Relaxed structures: R-3m Sb(0001) on Fm-3m HgPo(100)

6 cells of Sb(0001) on 5 of HgPo(100), with [1-210] along [011]; the film is strained by +1.6% and −2.2% in the plane and +0.4% along its normal. The learned potential PET-MAD placed the film on the substrate, for up to three pairs of terminations. DFT then relaxed up to 6 Å on each side of the interface, with the rest of the substrate held and the rest of the film rigid, and the same atoms of each slab alone.

The strained slab of R-3m Sb(0001) alone (Sb48), relaxed in r2SCAN+rVV10:
48
Lattice="4.3998 0 0 0 21.9991 0 0 0 26.88" pbc="T T F"
Sb 3.253 2.472 6.937
Sb 1.053 6.139 6.937
Sb 3.253 9.806 6.937
Sb 1.052 13.471 6.938
Sb 3.253 17.138 6.939
Sb 1.052 20.804 6.936
Sb 3.252 0.009 8.465
Sb 1.053 3.677 8.466
Sb 3.253 7.344 8.466
Sb 1.053 11.009 8.466
Sb 3.252 14.676 8.467
Sb 1.053 18.343 8.466
Sb 1.052 1.174 10.786
Sb 3.252 4.841 10.786
Sb 1.052 8.507 10.786
Sb 3.252 12.174 10.787
Sb 1.052 15.841 10.786
Sb 3.252 19.506 10.786
Sb 3.252 2.374 12.307
Sb 1.052 6.04 12.307
Sb 3.252 9.707 12.307
Sb 1.052 13.373 12.307
Sb 3.252 17.04 12.307
Sb 1.052 20.706 12.307
Sb 1.053 3.618 14.574
Sb 3.252 7.284 14.574
Sb 1.053 10.951 14.574
Sb 3.252 14.617 14.574
Sb 1.053 18.284 14.574
Sb 3.252 21.95 14.574
Sb 1.054 1.143 16.07
Sb 3.253 4.809 16.07
Sb 1.054 8.476 16.07
Sb 3.253 12.143 16.07
Sb 1.054 15.809 16.07
Sb 3.253 19.476 16.07
Sb 3.256 2.318 18.407
Sb 1.056 5.985 18.407
Sb 3.256 9.651 18.407
Sb 1.056 13.318 18.407
Sb 3.256 16.984 18.407
Sb 1.056 20.651 18.407
Sb 1.056 3.507 19.918
Sb 3.256 7.174 19.918
Sb 1.056 10.84 19.918
Sb 3.256 14.507 19.918
Sb 1.056 18.174 19.918
Sb 3.256 21.84 19.918
